Relaxed surfaces of Mn5Cd4SbTe8 (I-4m2)

Miller indices refer to the conventional cell with roughly a = 13.5 Å, c = 6.4 Å. A slab's termination, or an adsorbate's site, needn't be the most stable one. Unless it was free, the lattice is the bulk crystal's, which may come from another functional.

A (100) slab (8 Cd, 10 Mn, 2 Sb and 16 Te atoms, net moment 28 μB), relaxed in r2SCAN+rVV10 with the first 12 atoms held:
36
Lattice="6.2865 0 0 0 13.6239 0 0 0 25.825" pbc="T T F"
Sb 1.572 0 11.823
Cd 3.103 2.275 11.823
Te 1.526 4.633 11.823
Mn 3.143 6.812 11.823
Te 1.526 8.991 11.823
Cd 3.103 11.349 11.823
Te 4.76 6.812 14.002
Cd 0.04 0 14.098
Mn 0 4.562 14.073
Mn 0 9.062 14.073
Te 4.715 2.351 14.174
Te 4.715 11.273 14.174
Te 1.572 0 6.98
Te 1.396 4.488 7.141
Te 1.396 9.135 7.141
Mn 2.674 2.256 7.894
Cd 2.656 6.812 7.934
Mn 2.674 11.368 7.894
Cd 0.169 0 9.429
Te 4.791 2.341 9.533
Mn 0.069 4.563 9.498
Mn 0.069 9.061 9.498
Te 4.791 11.283 9.533
Te 4.808 6.812 9.676
Te 1.664 4.533 16.224
Te 1.664 9.091 16.224
Te 1.621 0 16.448
Mn 3.161 2.26 16.423
Mn 3.161 11.364 16.423
Cd 3.443 6.812 16.574
Mn 5.587 0 17.776
Cd 5.829 4.34 18.015
Cd 5.829 9.284 18.015
Te 4.413 2.144 18.807
Te 4.413 11.48 18.807
Sb 4.987 6.812 18.895

A (100) slab (8 Cd, 10 Mn, 2 Sb and 16 Te atoms, net moment 28 μB), relaxed in r2SCAN+rVV10:
36
Lattice="6.2865 0 0 0 13.6239 0 0 0 25.8938" pbc="T T F"
Te 4.778 2.38 6.998
Te 4.778 11.244 6.998
Te 4.59 6.812 7.079
Cd 5.976 0 7.828
Mn 5.815 4.618 7.974
Mn 5.815 9.005 7.974
Cd 3.266 2.271 9.357
Mn 3.26 6.812 9.409
Cd 3.266 11.352 9.357
Sb 1.741 0 9.637
Te 1.649 4.622 9.625
Te 1.649 9.002 9.625
Te 4.841 6.812 11.647
Te 4.788 2.35 11.831
Te 4.788 11.274 11.831
Cd 0.136 0 11.871
Mn 0.088 4.559 11.855
Mn 0.088 9.065 11.855
Mn 3.232 2.253 14.039
Cd 3.279 6.812 14.023
Mn 3.232 11.371 14.039
Te 1.644 4.462 14.063
Te 1.644 9.162 14.063
Te 1.698 0 14.247
Te 4.792 2.19 16.269
Sb 4.884 6.812 16.256
Te 4.792 11.434 16.269
Mn 0.116 0 16.485
Cd 0.123 4.541 16.537
Cd 0.123 9.083 16.537
Mn 2.672 2.194 17.92
Mn 2.672 11.43 17.92
Cd 2.833 6.812 18.066
Te 1.447 0 18.815
Te 1.635 4.432 18.896
Te 1.635 9.192 18.896

A (332) slab (20 Cd, 25 Mn, 5 Sb and 40 Te atoms, net moment 70 μB), relaxed in r2SCAN+rVV10:
90
Lattice="13.4806 0 0 0 19.2671 0 0 0 23.5238" pbc="T T F"
Te 8.74 14.323 6.93
Te 13.447 8.141 7.047
Te 8.83 8.175 6.982
Te 13.406 1.397 7.061
Te 4.452 1.46 7.07
Te 8.829 1.468 7.087
Te 4.381 7.93 7.117
Te 4.566 14.263 7.129
Sb 13.364 14.78 7.08
Cd 11.149 2.832 7.832
Mn 11.125 9.205 7.837
Cd 2.361 15.724 7.819
Cd 10.88 15.788 7.77
Mn 6.627 2.721 7.912
Cd 2.161 2.773 7.886
Mn 6.573 9.149 8.006
Mn 2.211 9.215 7.997
Mn 6.687 15.652 7.963
Cd 8.929 6.625 9.338
Cd 13.39 13.124 9.304
Mn 4.427 0.187 9.443
Mn 8.903 0.158 9.438
Te 6.608 4.93 9.42
Mn 4.432 6.568 9.442
Cd 13.381 6.602 9.411
Cd 8.891 12.998 9.443
Mn 13.441 0.162 9.452
Sb 11.146 4.989 9.471
Te 11.19 11.294 9.517
Mn 4.414 12.942 9.496
Te 6.648 17.87 9.454
Te 11.169 17.902 9.55
Te 2.238 4.945 9.603
Te 6.586 11.304 9.579
Te 2.188 11.377 9.573
Te 2.205 17.854 9.609
Cd 11.184 3.393 11.698
Te 4.412 8.169 11.684
Mn 11.212 9.734 11.739
Te 4.364 14.558 11.709
Cd 6.743 16.156 11.722
Te 0.003 1.65 11.766
Te 4.394 1.65 11.758
Te 8.939 1.598 11.762
Mn 2.199 3.28 11.762
Cd 6.694 3.393 11.825
Te 8.939 8.213 11.762
Te 13.466 8.169 11.84
Mn 6.666 9.734 11.785
Mn 2.199 9.775 11.762
Sb 8.939 14.499 11.762
Te 0.034 14.558 11.815
Mn 2.199 16.202 11.762
Cd 11.135 16.156 11.802
Te 2.159 4.945 13.921
Te 11.292 11.304 13.945
Te 2.192 17.854 13.915
Te 6.688 11.294 14.006
Te 2.21 11.377 13.951
Mn 13.464 12.942 14.028
Te 6.709 17.902 13.974
Mn 4.437 0.162 14.071
Mn 8.975 0.158 14.086
Mn 13.451 0.187 14.081
Te 11.27 4.93 14.104
Sb 6.732 4.989 14.052
Cd 4.497 6.602 14.113
Mn 13.446 6.568 14.082
Cd 8.987 12.998 14.081
Te 11.23 17.87 14.07
Cd 8.949 6.625 14.186
Cd 4.488 13.124 14.22
Mn 11.305 9.149 15.518
Mn 2.187 9.215 15.526
Mn 11.251 2.721 15.612
Cd 2.236 2.773 15.637
Mn 11.191 15.652 15.561
Cd 6.729 2.832 15.692
Mn 6.753 9.205 15.687
Cd 2.037 15.724 15.705
Cd 6.998 15.788 15.754
Te 9.049 1.468 16.436
Te 0.016 7.93 16.407
Te 13.312 14.263 16.394
Sb 4.515 14.78 16.444
Te 4.472 1.397 16.462
Te 13.426 1.46 16.454
Te 4.431 8.141 16.477
Te 9.048 8.175 16.542
Te 9.138 14.323 16.594

A (211) slab (12 Cd, 15 Mn, 3 Sb and 24 Te atoms, net moment 42 μB), relaxed in r2SCAN+rVV10 with the first 18 atoms held:
54
Lattice="10.1334 0 0 -2.925 13.1594 0 0 0 26.47" pbc="T T F"
Te 2.881 0.788 11.567
Te 1.938 5.262 11.565
Te 0.991 9.494 11.59
Cd 2.087 12.088 11.93
Cd 4.012 3.372 11.982
Mn 3.025 7.725 11.95
Te 8.195 6.587 12.99
Te 9.202 2.193 13.077
Te 7.192 10.938 13.141
Mn 0.975 0.294 13.435
Mn 0 4.723 13.396
Mn -0.975 9.088 13.415
Te 4.092 7.996 14.432
Sb 5.067 3.526 14.509
Te 3.117 12.216 14.587
Cd 6.121 6.036 14.844
Cd 7.071 1.697 14.905
Mn 5.158 10.451 14.88
Te 2.806 5.4 7.005
Te 1.661 9.756 7.062
Te 3.761 1.135 7.153
Cd 3.326 7.842 8.148
Cd 2.398 12.195 8.142
Mn 4.209 3.533 8.216
Te 0.079 2.528 8.522
Te -1.056 6.829 8.599
Te -1.839 11.28 8.652
Mn 1.891 0.65 9.016
Mn 0.964 5.047 8.984
Mn -0.088 9.288 9.062
Te 6.092 3.915 10.08
Sb 4.141 12.647 10.173
Cd 8.213 1.985 10.338
Te 5.121 8.163 10.25
Mn 7.2 6.387 10.422
Cd 6.188 10.811 10.414
Te 0.147 9.363 15.833
Te 1.967 0.495 15.917
Te 0.98 4.964 15.895
Mn 6.58 13.012 15.988
Cd 3.093 3.114 16.409
Mn 1.044 11.87 16.377
Mn 7.786 8.766 16.466
Cd 2.234 7.482 16.608
Mn 8.666 4.294 16.706
Te 6.204 10.739 17.401
Te 8.345 1.771 17.566
Te 7.212 6.382 17.555
Mn 5.713 1.477 18.127
Cd 3.65 10.038 18.501
Cd 4.61 5.866 18.618
Te 1.919 12.224 18.874
Te 3.946 3.181 19.089
Sb 2.662 7.637 19.332

A (301) slab (12 Cd, 15 Mn, 3 Sb and 24 Te atoms, net moment 42.2 μB), relaxed in r2SCAN+rVV10 with the first 18 atoms held:
54
Lattice="13.6239 0 0 6.812 11.6329 0 0 0 22.7552" pbc="T T F"
Te 6.812 1.476 10.889
Te 4.633 5.226 10.91
Te 8.991 5.226 10.91
Sb 13.624 5.263 10.936
Te 11.273 9.188 10.871
Te 15.975 9.188 10.871
Te 2.351 1.338 11.001
Te 11.273 1.338 11.001
Te 6.812 9.124 11.037
Mn 4.562 2.671 11.84
Mn 9.062 2.671 11.84
Cd 11.349 6.504 11.833
Cd 15.899 6.504 11.833
Cd 13.624 2.689 11.884
Mn 6.812 6.537 11.857
Mn 9.062 10.403 11.873
Cd 13.624 10.45 11.877
Mn 18.186 10.403 11.873
Te 11.239 4.104 7.103
Te 16.009 4.104 7.103
Te 4.706 0.032 7.201
Te 8.918 0.032 7.201
Te 9.212 7.775 7.167
Te 18.036 7.775 7.167
Te 6.812 4.007 7.285
Te 13.624 7.971 7.336
Sb 13.624 0.129 7.623
Cd 2.445 1.448 7.92
Cd 11.178 1.448 7.92
Cd 6.812 8.97 7.924
Cd 13.624 5.241 8.032
Mn 6.812 1.436 8.103
Mn 4.586 5.264 8.057
Mn 9.038 5.264 8.057
Mn 11.336 9.15 8.062
Mn 15.911 9.15 8.062
Mn 4.572 7.748 13.478
Mn 9.052 7.748 13.478
Mn 13.624 0.11 13.566
Mn 11.674 4.092 13.679
Mn 15.574 4.092 13.679
Cd 6.812 3.876 13.892
Cd 4.469 0.075 14.221
Cd 9.155 0.075 14.221
Cd 13.624 7.828 14.414
Te 4.302 2.847 14.593
Te 9.322 2.847 14.593
Te 6.812 6.628 14.572
Te 8.884 10.303 14.608
Te 18.364 10.303 14.608
Te 13.624 2.549 14.845
Te 11.16 6.528 14.796
Te 16.088 6.528 14.796
Sb 13.624 10.501 14.831
